Relaxed point defects in TiSn4O10 (P-1)

Each is one defect in a periodic cell, named by the atoms that it adds and removes. Nearby atoms may have rearranged, and its site needn't be the most stable one. Unless it was free, the lattice is the bulk crystal's, which may come from another functional.

One interstitial Al atom (AlO80Sn32Ti8, charge +3), loosely relaxed in r2SCAN:
121
Lattice="9.4578 -5.6792 0.0118 9.4711 5.6783 -0.0092 0.011 2.6029 13.1172" pbc="T T T"
O 8.032 -4.5 0.82
O 3.304 1.13 0.779
O 8.083 1.147 0.826
O 12.722 1.158 0.821
O 3.841 -1.682 0.901
O 8.535 -1.644 0.857
O 8.528 3.993 0.861
O 13.093 -1.66 1.093
O 10.865 -3.008 1.799
O 6.179 -2.932 1.837
O 15.116 -0.166 1.819
O 6.151 2.719 1.78
O 10.813 2.719 1.788
O 10.354 5.471 1.839
O 10.575 -0.389 1.933
O 5.672 -0.156 1.853
Ti 9.147 -1.764 2.591
Al 11.843 -1.751 2.619
Ti 4.787 -1.735 2.609
Ti 14.536 -1.728 2.634
Sn 2.375 0.951 2.573
Sn 7.108 1.091 2.622
Sn 16.573 1.093 2.622
Ti 9.429 3.917 2.602
Sn 11.844 1.229 2.668
O 3.645 2.568 3.31
O 8.557 -3.32 3.428
O 3.406 -0.551 3.434
O 8.076 -0.538 3.441
O 12.816 -0.494 3.443
O 8.541 2.348 3.383
O 13.333 2.396 3.391
O 8.037 5.104 3.383
O 10.596 -1.848 4.159
O 10.385 3.856 4.331
O 5.701 -1.818 4.368
O 1.499 1.014 4.419
O 6.139 1.031 4.415
O 15.648 0.996 4.431
O 5.689 3.824 4.371
O 10.918 1.042 4.462
Sn 4.676 2.216 5.236
Sn 11.846 5.014 5.227
Sn 9.552 -3.437 5.254
Sn 7.068 -0.607 5.29
Sn 11.842 -0.552 5.335
Sn 9.459 2.24 5.254
Sn 14.246 2.244 5.253
Sn 7.158 5.073 5.26
O 8.099 -2.232 6.047
O 3.812 0.552 6.048
O 8.542 0.572 6.044
O 8.602 6.269 6.027
O 12.741 -2.244 6.068
O 13.32 0.585 6.068
O 8.034 3.421 6.064
O 12.775 3.395 6.058
O 10.423 -3.602 7.091
O 6.168 -0.784 7.1
O 10.864 -0.79 7.085
O 5.649 2.078 7.06
O 10.406 2.063 7.075
O 15.173 2.072 7.072
O 6.185 4.916 7.06
O 10.903 4.894 7.053
Sn 7.132 -2.412 7.909
Sn 11.839 -2.397 7.941
Sn 4.74 0.424 7.913
Sn 9.458 0.433 7.912
Sn 14.233 0.437 7.921
Sn 7.088 3.277 7.901
Sn 11.839 3.28 7.906
Sn 9.489 6.097 7.898
O 3.287 1.608 8.685
O 7.996 1.601 8.672
O 12.747 1.6 8.669
O 17.486 1.597 8.688
O 8.557 -1.23 8.77
O 13.3 -1.228 8.772
O 8.566 4.432 8.754
O 13.286 4.451 8.767
O 10.842 -2.545 9.739
O 6.13 3.134 9.724
O 10.846 3.128 9.712
O 15.582 3.145 9.711
O 10.416 5.895 9.741
O 5.664 0.234 9.767
O 10.389 0.225 9.762
O 15.137 0.224 9.759
Ti 9.463 -1.36 10.495
Sn 2.381 1.491 10.508
Sn 7.134 1.496 10.514
Sn 11.841 1.492 10.491
Sn 16.547 1.51 10.517
Ti 4.78 4.311 10.485
Ti 9.492 4.323 10.475
Ti 14.222 4.346 10.491
O 8.104 -0.145 11.316
O 12.883 -0.111 11.31
O 3.826 2.779 11.263
O 8.577 2.762 11.284
O 13.265 2.757 11.264
O 17.991 2.766 11.272
O 8.125 5.565 11.271
O 12.859 5.559 11.314
O 10.364 -1.476 12.256
O 6.219 1.384 12.342
O 5.683 4.215 12.263
O 10.409 4.235 12.259
O 15.091 4.197 12.268
O 10.954 7.09 12.34
O 10.971 1.368 12.355
O 15.614 1.358 12.369
Sn 11.855 -0.366 13.018
Sn 7.175 5.369 13.042
Sn 7.078 -0.311 13.077
Sn 14.132 2.549 13.101
Sn 4.767 2.552 13.093
Sn 9.55 2.58 13.11
Sn 11.862 5.424 13.1
Sn 9.455 8.228 13.086

One interstitial Al atom (AlO80Sn32Ti8, charge +1), loosely relaxed in r2SCAN:
121
Lattice="9.4578 -5.6792 0.0118 9.4711 5.6783 -0.0092 0.011 2.6029 13.1172" pbc="T T T"
Sn 7.023 -2.796 0.006
Sn 4.742 -0.002 0.017
Sn 6.998 2.756 0.011
O 7.912 1.061 0.762
O 12.749 1.134 0.801
O 3.292 1.178 0.787
O 7.946 -4.418 0.854
O 3.887 -1.677 0.863
O 8.612 -1.739 0.871
O 13.319 -1.662 0.864
Al 9.68 -4.262 0.952
O 8.47 3.706 1.093
O 10.787 -3.063 1.745
O 6.085 -2.92 1.843
O 6.038 2.694 1.822
O 10.927 2.795 1.821
O 15.107 -0.159 1.869
O 5.629 -0.143 1.902
O 10.366 -0.148 1.873
O 0.83 0 1.887
Ti 4.746 -1.732 2.633
Ti 14.208 -1.704 2.649
Sn 7.096 1.145 2.643
Sn 11.834 1.142 2.639
Ti 9.466 3.971 2.624
Ti 9.421 -1.606 2.697
Sn 2.482 1.065 2.664
Sn 16.497 1.127 2.671
O 8.594 -3.333 3.32
O 3.344 -0.589 3.43
O 8.066 -0.537 3.413
O 12.809 -0.541 3.389
O 8.57 2.343 3.411
O 3.818 2.392 3.396
O 13.319 2.356 3.386
O 8.073 5.167 3.402
O 10.39 -1.831 4.342
O 5.665 -1.82 4.375
O 5.654 3.858 4.361
O 10.379 3.85 4.404
O 1.518 1.04 4.47
O 6.2 1.025 4.465
O 10.939 1.002 4.458
O 15.669 1.023 4.5
Sn 9.468 -3.493 5.221
Sn 11.862 -0.659 5.225
Sn 9.479 2.206 5.243
Sn 14.205 2.222 5.245
Sn 7.139 5.01 5.219
Sn 11.828 5.016 5.242
Sn 7.092 -0.641 5.252
Sn 4.734 2.209 5.252
O 8.026 -2.297 6.023
O 3.842 0.522 6.036
O 8.563 0.537 6.036
O 13.297 0.543 6.035
O 8.596 6.199 6.017
O 12.741 -2.3 6.069
O 8.036 3.39 6.078
O 12.759 3.391 6.056
O 10.345 -3.587 7.105
O 6.192 -0.772 7.081
O 10.916 -0.76 7.052
O 5.662 2.08 7.082
O 10.388 2.088 7.091
O 15.114 2.099 7.079
O 6.194 4.914 7.058
O 10.919 4.914 7.093
Sn 7.135 -2.399 7.894
Sn 11.783 -2.391 7.917
Sn 4.755 0.412 7.887
Sn 9.475 0.422 7.889
Sn 14.211 0.424 7.873
Sn 7.104 3.286 7.906
Sn 11.847 3.273 7.891
Sn 9.467 6.09 7.891
O 17.393 1.531 8.602
O 3.287 1.608 8.628
O 8.579 -1.216 8.727
O 13.294 -1.244 8.725
O 8.007 1.615 8.662
O 12.745 1.601 8.663
O 13.285 4.457 8.741
O 8.547 4.457 8.813
O 15.527 3.133 9.644
O 5.661 0.24 9.749
O 15.098 0.195 9.736
O 10.376 0.294 9.734
O 6.116 3.139 9.711
O 10.887 3.184 9.733
O 10.924 -2.497 9.79
O 10.389 5.946 9.754
Sn 16.461 1.492 10.424
Ti 4.699 4.264 10.43
Ti 9.47 -1.307 10.538
Sn 2.455 1.467 10.456
Sn 7.125 1.503 10.487
Sn 11.845 1.5 10.487
Ti 9.553 4.321 10.498
Ti 14.218 4.324 10.47
O 8.454 -2.804 10.905
O 12.816 -0.157 11.248
O 3.881 2.731 11.247
O 13.329 2.727 11.247
O 8.087 -0.088 11.339
O 8.561 2.809 11.25
O 12.869 5.48 11.261
O 8.208 5.738 11.421
O 5.606 4.262 12.222
O 15.12 4.255 12.249
O 6.224 1.479 12.336
O 10.381 4.272 12.281
O 11.155 7.064 12.304
O 10.3 -1.335 12.397
O 15.716 1.444 12.354
O 10.989 1.458 12.352
Sn 9.198 7.505 12.595
Sn 11.952 -0.216 13.069
Sn 9.468 2.581 13.111
Sn 14.224 2.599 13.111
Sn 11.935 5.395 13.112

One interstitial Al atom (AlO80Sn32Ti8, charge +2, atomic moments summing to 0.9 μB), loosely relaxed in r2SCAN:
121
Lattice="9.4578 -5.6792 0.0118 9.4711 5.6783 -0.0092 0.011 2.6029 13.1172" pbc="T T T"
O 8.034 -4.498 0.819
O 3.303 1.135 0.779
O 8.084 1.15 0.826
O 12.721 1.167 0.822
O 3.835 -1.677 0.896
O 8.53 -1.646 0.852
O 8.526 3.997 0.857
O 13.084 -1.653 1.087
O 10.865 -3.007 1.8
O 6.172 -2.936 1.836
O 15.123 -0.161 1.82
O 6.144 2.707 1.775
O 10.813 2.72 1.788
O 10.357 5.477 1.837
O 10.583 -0.382 1.926
O 5.673 -0.155 1.85
Ti 9.154 -1.762 2.596
Ti 4.785 -1.737 2.605
Al 11.842 -1.749 2.616
Ti 14.527 -1.733 2.631
Sn 2.375 0.954 2.572
Sn 7.107 1.093 2.619
Sn 16.571 1.09 2.62
Ti 9.432 3.92 2.604
Sn 11.842 1.228 2.668
O 3.635 2.565 3.32
O 8.547 -3.328 3.43
O 3.405 -0.548 3.437
O 8.078 -0.527 3.448
O 12.816 -0.496 3.444
O 8.538 2.345 3.392
O 13.326 2.391 3.398
O 8.046 5.11 3.39
O 10.601 -1.855 4.167
O 10.389 3.85 4.339
O 5.699 -1.824 4.377
O 1.5 1.007 4.423
O 6.139 1.027 4.42
O 15.646 0.991 4.436
O 5.693 3.823 4.382
O 10.918 1.037 4.466
Sn 9.543 -3.446 5.245
Sn 4.681 2.22 5.234
Sn 14.245 2.24 5.248
Sn 11.85 5.008 5.226
Sn 7.07 -0.612 5.281
Sn 11.843 -0.557 5.329
Sn 9.459 2.238 5.251
Sn 7.153 5.063 5.252
O 8.541 0.571 6.049
O 8.595 6.263 6.031
O 8.1 -2.234 6.053
O 12.74 -2.245 6.076
O 3.811 0.555 6.051
O 13.316 0.583 6.071
O 8.039 3.419 6.071
O 12.779 3.392 6.064
O 10.903 4.894 7.05
O 10.423 -3.603 7.086
O 6.17 -0.784 7.095
O 10.863 -0.79 7.081
O 5.652 2.078 7.061
O 10.41 2.062 7.073
O 15.173 2.072 7.069
O 6.185 4.917 7.058
Sn 7.129 -2.41 7.913
Sn 11.837 -2.395 7.946
Sn 4.742 0.424 7.915
Sn 9.462 0.435 7.915
Sn 14.235 0.437 7.922
Sn 7.089 3.281 7.904
Sn 11.84 3.284 7.91
Sn 9.489 6.096 7.898
O 3.288 1.611 8.683
O 8 1.605 8.67
O 12.748 1.6 8.665
O 17.489 1.6 8.686
O 8.564 4.438 8.749
O 8.558 -1.226 8.765
O 13.299 -1.224 8.766
O 13.286 4.454 8.762
O 10.84 -2.546 9.737
O 6.13 3.131 9.72
O 10.844 3.123 9.707
O 15.583 3.141 9.707
O 10.419 5.897 9.735
O 5.669 0.236 9.759
O 10.394 0.225 9.757
O 15.141 0.225 9.751
Ti 9.462 -1.359 10.497
Sn 2.381 1.491 10.509
Sn 7.133 1.496 10.514
Sn 11.844 1.495 10.491
Sn 16.547 1.51 10.517
Ti 4.779 4.31 10.487
Ti 9.49 4.32 10.481
Ti 14.225 4.346 10.499
O 8.104 -0.144 11.312
O 12.882 -0.11 11.307
O 3.822 2.777 11.264
O 8.574 2.759 11.282
O 13.264 2.757 11.266
O 17.991 2.765 11.271
O 8.125 5.565 11.273
O 12.858 5.564 11.314
O 10.366 -1.475 12.255
O 6.215 1.383 12.337
O 10.971 1.365 12.347
O 5.686 4.213 12.262
O 10.412 4.234 12.258
O 15.099 4.2 12.27
O 10.951 7.091 12.336
O 15.615 1.356 12.363
Sn 11.856 -0.362 13.019
Sn 7.172 5.372 13.05
Sn 7.084 -0.304 13.083
Sn 4.767 2.554 13.095
Sn 9.547 2.575 13.114
Sn 14.137 2.553 13.107
Sn 11.861 5.429 13.099
Sn 9.454 8.229 13.088

One interstitial Al atom (AlO80Sn32Ti8, charge +3), relaxed in HSE06:
121
Lattice="9.4578 -5.6792 0.0118 9.4711 5.6783 -0.0092 0.011 2.6029 13.1172" pbc="T T T"
O 8.024 -4.501 0.819
O 3.299 1.132 0.78
O 8.078 1.148 0.823
O 12.727 1.164 0.825
O 3.845 -1.678 0.898
O 8.537 -1.64 0.868
O 8.534 3.994 0.862
O 13.096 -1.658 1.091
O 10.871 -3.009 1.798
O 6.171 -2.941 1.836
O 15.116 -0.184 1.823
O 6.151 2.715 1.78
O 10.822 2.718 1.792
O 10.353 5.469 1.837
O 10.574 -0.389 1.931
O 5.671 -0.162 1.857
Ti 9.149 -1.753 2.597
Al 11.842 -1.751 2.617
Ti 4.781 -1.737 2.607
Ti 14.534 -1.743 2.627
Sn 2.372 0.951 2.573
Sn 7.108 1.092 2.621
Sn 16.574 1.092 2.622
Ti 9.435 3.916 2.603
Sn 11.846 1.229 2.671
O 3.647 2.567 3.311
O 8.559 -3.306 3.425
O 3.398 -0.55 3.431
O 8.074 -0.537 3.44
O 12.812 -0.496 3.443
O 8.544 2.351 3.382
O 13.333 2.396 3.394
O 8.048 5.113 3.385
O 10.594 -1.851 4.162
O 10.382 3.851 4.334
O 5.695 -1.819 4.369
O 1.494 1.005 4.416
O 6.144 1.026 4.417
O 15.655 0.993 4.43
O 5.687 3.819 4.359
O 10.921 1.037 4.461
Sn 4.682 2.218 5.244
Sn 11.846 5.012 5.229
Sn 9.548 -3.447 5.255
Sn 7.068 -0.614 5.292
Sn 11.845 -0.552 5.334
Sn 9.459 2.237 5.254
Sn 14.246 2.243 5.254
Sn 7.16 5.07 5.257
O 8.098 -2.236 6.048
O 3.811 0.56 6.048
O 8.539 0.572 6.046
O 8.599 6.267 6.032
O 12.748 -2.239 6.07
O 13.317 0.588 6.068
O 8.034 3.421 6.063
O 12.778 3.4 6.06
O 10.425 -3.602 7.086
O 6.168 -0.785 7.099
O 10.87 -0.786 7.083
O 5.651 2.076 7.064
O 10.402 2.061 7.075
O 15.171 2.072 7.073
O 6.186 4.915 7.056
O 10.906 4.895 7.056
Sn 7.128 -2.411 7.913
Sn 11.84 -2.394 7.942
Sn 4.737 0.426 7.913
Sn 9.458 0.435 7.914
Sn 14.231 0.437 7.92
Sn 7.091 3.281 7.903
Sn 11.837 3.28 7.906
Sn 9.491 6.101 7.899
O 3.287 1.614 8.688
O 7.998 1.609 8.677
O 12.75 1.607 8.673
O 17.488 1.604 8.689
O 8.558 -1.228 8.771
O 13.303 -1.226 8.773
O 8.569 4.438 8.755
O 13.29 4.453 8.765
O 10.844 -2.542 9.737
O 6.131 3.136 9.724
O 10.851 3.131 9.713
O 15.582 3.143 9.713
O 10.412 5.897 9.741
O 5.659 0.231 9.765
O 10.386 0.224 9.76
O 15.134 0.223 9.757
Ti 9.462 -1.358 10.494
Sn 2.383 1.494 10.51
Sn 7.133 1.495 10.513
Sn 11.842 1.492 10.491
Sn 16.549 1.509 10.515
Ti 4.781 4.311 10.483
Ti 9.495 4.325 10.473
Ti 14.219 4.346 10.488
O 8.1 -0.144 11.319
O 12.873 -0.117 11.31
O 3.834 2.779 11.265
O 8.58 2.764 11.279
O 13.268 2.759 11.269
O 17.997 2.767 11.271
O 8.121 5.563 11.272
O 12.852 5.556 11.312
O 10.362 -1.478 12.256
O 6.219 1.382 12.339
O 10.963 1.363 12.349
O 5.683 4.215 12.263
O 10.407 4.229 12.26
O 15.089 4.2 12.264
O 10.952 7.083 12.335
O 15.614 1.359 12.365
Sn 11.852 -0.366 13.015
Sn 7.174 5.374 13.041
Sn 7.074 -0.312 13.078
Sn 4.77 2.556 13.096
Sn 9.546 2.579 13.102
Sn 14.136 2.557 13.1
Sn 11.861 5.423 13.1
Sn 9.456 8.227 13.084

One interstitial Al atom (AlO80Sn32Ti8, charge +2, atomic moments summing to 0.9 μB), loosely relaxed in HSE06:
121
Lattice="9.4578 -5.6792 0.0118 9.4711 5.6783 -0.0092 0.011 2.6029 13.1172" pbc="T T T"
Sn 14.142 -0.034 0.007
O 8.05 -4.475 0.819
O 3.305 1.143 0.784
O 8.1 1.141 0.821
O 12.713 1.184 0.819
O 3.842 -1.666 0.895
O 8.54 -1.639 0.863
O 8.544 4.003 0.861
O 13.057 -1.626 1.041
O 6.165 2.666 1.74
O 10.867 -3.01 1.797
O 6.179 -2.915 1.833
O 15.131 -0.108 1.781
O 10.819 2.723 1.798
O 10.368 5.473 1.835
O 10.568 -0.388 1.932
O 5.675 -0.17 1.856
Ti 9.147 -1.762 2.599
Al 11.847 -1.76 2.61
Ti 14.5 -1.766 2.607
Ti 4.787 -1.74 2.601
Sn 2.385 0.958 2.585
Sn 7.107 1.103 2.616
Sn 16.546 1.072 2.604
Ti 9.428 3.929 2.611
Sn 11.845 1.223 2.666
O 8.542 -3.315 3.42
O 3.399 -0.559 3.435
O 8.075 -0.535 3.437
O 12.8 -0.503 3.441
O 8.551 2.352 3.389
O 13.333 2.39 3.393
O 3.607 2.532 3.359
O 8.07 5.122 3.391
O 10.577 -1.857 4.164
O 10.394 3.844 4.339
O 5.694 -1.826 4.371
O 1.466 0.98 4.416
O 6.151 1.01 4.416
O 15.663 0.998 4.435
O 5.71 3.81 4.439
O 10.92 1.031 4.463
Sn 9.527 -3.468 5.248
Sn 4.7 2.239 5.24
Sn 14.246 2.23 5.249
Sn 7.131 5.037 5.247
Sn 11.854 5.012 5.231
Sn 7.065 -0.614 5.288
Sn 11.845 -0.567 5.328
Sn 9.464 2.236 5.257
O 8.09 -2.24 6.046
O 3.817 0.568 6.047
O 8.544 0.567 6.047
O 8.578 6.252 6.033
O 12.735 -2.242 6.088
O 13.313 0.582 6.07
O 8.062 3.423 6.089
O 12.783 3.398 6.062
O 10.41 -3.607 7.084
O 6.171 -0.788 7.1
O 10.864 -0.787 7.081
O 5.655 2.069 7.074
O 10.412 2.055 7.077
O 15.164 2.072 7.075
O 6.199 4.921 7.083
O 10.911 4.894 7.057
Sn 7.125 -2.414 7.915
Sn 11.831 -2.398 7.939
Sn 4.737 0.425 7.912
Sn 9.459 0.434 7.914
Sn 14.231 0.429 7.92
Sn 7.093 3.279 7.904
Sn 11.843 3.28 7.906
Sn 9.481 6.092 7.893
O 3.281 1.611 8.686
O 8.002 1.608 8.679
O 12.755 1.608 8.675
O 17.485 1.602 8.692
O 8.557 -1.229 8.77
O 13.298 -1.229 8.772
O 8.571 4.435 8.762
O 13.293 4.454 8.764
O 10.842 -2.543 9.735
O 6.131 3.134 9.722
O 10.857 3.134 9.712
O 15.583 3.144 9.713
O 10.408 5.901 9.736
O 5.659 0.233 9.765
O 10.389 0.223 9.755
O 15.133 0.222 9.758
Ti 9.464 -1.354 10.497
Sn 2.381 1.493 10.508
Sn 7.13 1.497 10.511
Sn 11.847 1.498 10.491
Sn 16.549 1.509 10.519
Ti 4.779 4.311 10.484
Ti 9.495 4.327 10.48
Ti 14.22 4.344 10.5
O 8.104 -0.137 11.316
O 12.868 -0.118 11.296
O 3.832 2.776 11.264
O 8.581 2.766 11.274
O 13.276 2.763 11.278
O 18.002 2.77 11.269
O 8.124 5.56 11.278
O 12.847 5.559 11.31
O 5.686 4.213 12.245
O 10.372 -1.473 12.251
O 6.224 1.391 12.339
O 10.943 1.357 12.327
O 10.409 4.235 12.254
O 15.094 4.218 12.254
O 10.949 7.089 12.332
O 15.622 1.358 12.352
Sn 11.863 -0.351 13.017
Sn 7.081 -0.301 13.081
Sn 4.772 2.569 13.1
Sn 9.552 2.58 13.103
Sn 7.171 5.377 13.056
Sn 11.856 5.434 13.104
Sn 9.459 8.239 13.09

One interstitial Al atom (AlO80Sn32Ti8, charge +1), loosely relaxed in HSE06:
121
Lattice="9.4578 -5.6792 0.0118 9.4711 5.6783 -0.0092 0.011 2.6029 13.1172" pbc="T T T"
Sn 7.031 -2.78 0.015
Sn 4.73 -0.004 0.017
Sn 9.462 -0.003 0.001
Sn 6.978 2.754 0.018
O 7.916 1.089 0.77
O 12.759 1.139 0.81
O 3.281 1.186 0.789
Al 9.723 -4.385 0.87
O 7.981 -4.349 0.896
O 3.871 -1.664 0.868
O 8.569 -1.66 0.879
O 13.314 -1.651 0.876
O 8.47 3.696 1.104
O 10.739 -3.118 1.706
O 6.073 -2.916 1.846
O 6.036 2.7 1.828
O 10.92 2.768 1.808
O 10.376 -0.169 1.877
O 15.122 -0.161 1.863
O 0.863 -0.05 1.91
O 5.629 -0.147 1.893
Ti 4.75 -1.731 2.638
Sn 7.09 1.147 2.645
Sn 11.832 1.138 2.645
Ti 9.454 3.961 2.614
Ti 14.213 -1.689 2.66
Ti 9.389 -1.618 2.688
Sn 2.477 1.07 2.675
Sn 16.507 1.142 2.678
O 8.555 -3.295 3.381
O 3.357 -0.573 3.439
O 8.071 -0.527 3.418
O 12.823 -0.53 3.398
O 3.813 2.402 3.395
O 8.567 2.35 3.418
O 13.312 2.368 3.391
O 8.075 5.171 3.401
O 10.397 -1.834 4.326
O 5.671 -1.828 4.375
O 5.656 3.85 4.361
O 10.383 3.839 4.399
O 1.511 1.036 4.472
O 6.194 1.015 4.46
O 10.938 0.997 4.458
O 15.655 1.005 4.49
Sn 9.472 -3.483 5.231
Sn 11.856 -0.662 5.223
Sn 9.482 2.207 5.247
Sn 14.204 2.217 5.244
Sn 7.141 5.012 5.221
Sn 11.826 5.013 5.237
Sn 7.095 -0.64 5.257
Sn 4.731 2.206 5.251
O 8.038 -2.279 6.043
O 3.835 0.528 6.04
O 8.559 0.549 6.045
O 13.287 0.548 6.042
O 8.589 6.211 6.024
O 12.745 -2.292 6.071
O 8.041 3.399 6.081
O 12.768 3.4 6.058
O 10.351 -3.595 7.105
O 6.185 -0.779 7.077
O 10.912 -0.767 7.051
O 5.665 2.073 7.078
O 10.394 2.087 7.093
O 15.118 2.089 7.075
O 6.189 4.906 7.056
O 10.918 4.908 7.09
Sn 7.132 -2.397 7.895
Sn 11.786 -2.39 7.916
Sn 4.755 0.409 7.883
Sn 9.479 0.427 7.892
Sn 14.208 0.421 7.869
Sn 7.101 3.286 7.904
Sn 11.856 3.275 7.885
Sn 9.467 6.089 7.89
O 17.398 1.54 8.61
O 3.294 1.612 8.629
O 8.574 -1.203 8.735
O 13.291 -1.239 8.738
O 8.014 1.629 8.675
O 12.752 1.612 8.67
O 8.546 4.46 8.821
O 13.286 4.461 8.75
O 15.53 3.135 9.643
O 5.665 0.238 9.74
O 15.099 0.192 9.729
O 10.386 0.289 9.726
O 6.117 3.142 9.714
O 10.887 3.177 9.73
O 10.393 5.932 9.747
O 10.918 -2.518 9.774
Sn 2.461 1.459 10.446
Sn 16.447 1.494 10.416
Ti 4.699 4.264 10.435
Ti 9.457 -1.32 10.531
Sn 7.123 1.504 10.491
Sn 11.854 1.491 10.488
Ti 9.57 4.296 10.48
Ti 14.221 4.334 10.476
O 8.455 -2.797 10.887
O 3.865 2.744 11.248
O 8.088 -0.084 11.343
O 12.836 -0.141 11.262
O 13.327 2.744 11.251
O 8.559 2.825 11.254
O 12.897 5.489 11.265
O 8.216 5.771 11.443
O 5.606 4.25 12.223
O 10.334 -1.329 12.341
O 15.7 1.429 12.343
O 6.2 1.465 12.323
O 10.983 1.462 12.345
O 15.138 4.246 12.256
O 10.389 4.267 12.274
O 11.132 7.012 12.269
Sn 9.189 7.452 12.559
Sn 11.948 -0.199 13.07
Sn 14.226 2.603 13.112
Sn 11.946 5.387 13.11

One interstitial Co atom (CoO80Sn32Ti8, charge +3), loosely relaxed in r2SCAN:
121
Lattice="9.4578 -5.6792 0.0118 9.4711 5.6783 -0.0092 0.011 2.6029 13.1172" pbc="T T T"
O 8.022 -4.501 0.819
O 3.29 1.126 0.775
O 8.078 1.15 0.826
O 12.719 1.161 0.82
O 3.831 -1.684 0.9
O 8.542 -1.636 0.862
O 8.515 3.992 0.863
O 13.062 -1.678 1.103
O 10.811 -3.04 1.778
O 6.164 -2.94 1.832
O 15.103 -0.174 1.816
O 6.126 2.715 1.785
O 10.805 2.708 1.791
O 10.34 5.463 1.834
O 5.668 -0.163 1.851
O 10.595 -0.387 1.953
Ti 9.196 -1.765 2.594
Co 11.833 -1.753 2.623
Ti 4.78 -1.733 2.607
Ti 14.473 -1.728 2.631
Sn 2.354 0.951 2.569
Sn 7.099 1.091 2.621
Sn 16.567 1.092 2.622
Ti 9.421 3.911 2.603
Sn 11.848 1.221 2.675
O 3.612 2.558 3.294
O 8.557 -3.315 3.43
O 3.397 -0.546 3.432
O 8.081 -0.539 3.434
O 8.53 2.349 3.387
O 13.329 2.398 3.395
O 8.039 5.11 3.388
O 12.858 -0.47 3.466
O 10.606 -1.836 4.159
O 10.38 3.852 4.331
O 5.697 -1.82 4.366
O 1.484 1.006 4.419
O 6.128 1.024 4.414
O 15.641 0.992 4.43
O 5.667 3.812 4.365
O 10.914 1.042 4.465
Sn 11.841 5.012 5.226
Sn 9.531 -3.467 5.256
Sn 7.073 -0.616 5.28
Sn 11.846 -0.553 5.331
Sn 4.68 2.215 5.253
Sn 9.456 2.235 5.254
Sn 14.243 2.246 5.255
Sn 7.138 5.059 5.252
O 8.102 -2.237 6.047
O 3.803 0.553 6.049
O 8.534 0.57 6.045
O 8.58 6.254 6.034
O 12.741 -2.245 6.073
O 13.316 0.589 6.073
O 8.024 3.414 6.062
O 12.771 3.397 6.061
O 10.415 -3.609 7.087
O 6.164 -0.789 7.092
O 10.857 -0.794 7.078
O 5.648 2.071 7.068
O 10.398 2.062 7.078
O 15.17 2.069 7.073
O 6.171 4.907 7.057
O 10.894 4.892 7.053
Sn 7.125 -2.413 7.91
Sn 11.829 -2.401 7.94
Sn 4.734 0.417 7.909
Sn 9.454 0.43 7.911
Sn 14.227 0.435 7.924
Sn 7.083 3.275 7.904
Sn 11.829 3.279 7.907
Sn 9.48 6.095 7.897
O 3.281 1.604 8.683
O 7.991 1.6 8.672
O 12.742 1.602 8.672
O 17.48 1.596 8.689
O 8.548 -1.23 8.769
O 13.286 -1.227 8.775
O 8.555 4.434 8.756
O 13.279 4.45 8.765
O 10.831 -2.548 9.736
O 6.118 3.133 9.724
O 10.839 3.129 9.715
O 15.572 3.143 9.71
O 10.406 5.896 9.741
O 5.656 0.232 9.763
O 10.384 0.221 9.76
O 15.129 0.221 9.759
Ti 9.454 -1.359 10.494
Sn 2.374 1.49 10.506
Sn 7.121 1.494 10.509
Sn 11.836 1.492 10.493
Sn 16.537 1.507 10.515
Ti 4.767 4.309 10.486
Ti 9.481 4.329 10.475
Ti 14.214 4.346 10.488
O 8.1 -0.138 11.317
O 12.872 -0.109 11.319
O 3.817 2.776 11.261
O 8.561 2.765 11.271
O 13.259 2.763 11.266
O 17.977 2.765 11.271
O 8.113 5.565 11.281
O 12.849 5.558 11.313
O 10.349 -1.481 12.252
O 6.214 1.39 12.342
O 5.673 4.214 12.262
O 10.399 4.233 12.257
O 15.094 4.212 12.262
O 10.944 7.087 12.338
O 10.957 1.372 12.352
O 15.594 1.359 12.368
Sn 11.833 -0.366 13.023
Sn 7.081 -0.3 13.084
Sn 4.755 2.553 13.095
Sn 9.526 2.578 13.088
Sn 14.139 2.577 13.099
Sn 7.152 5.375 13.055
Sn 11.851 5.423 13.102
Sn 9.441 8.222 13.082
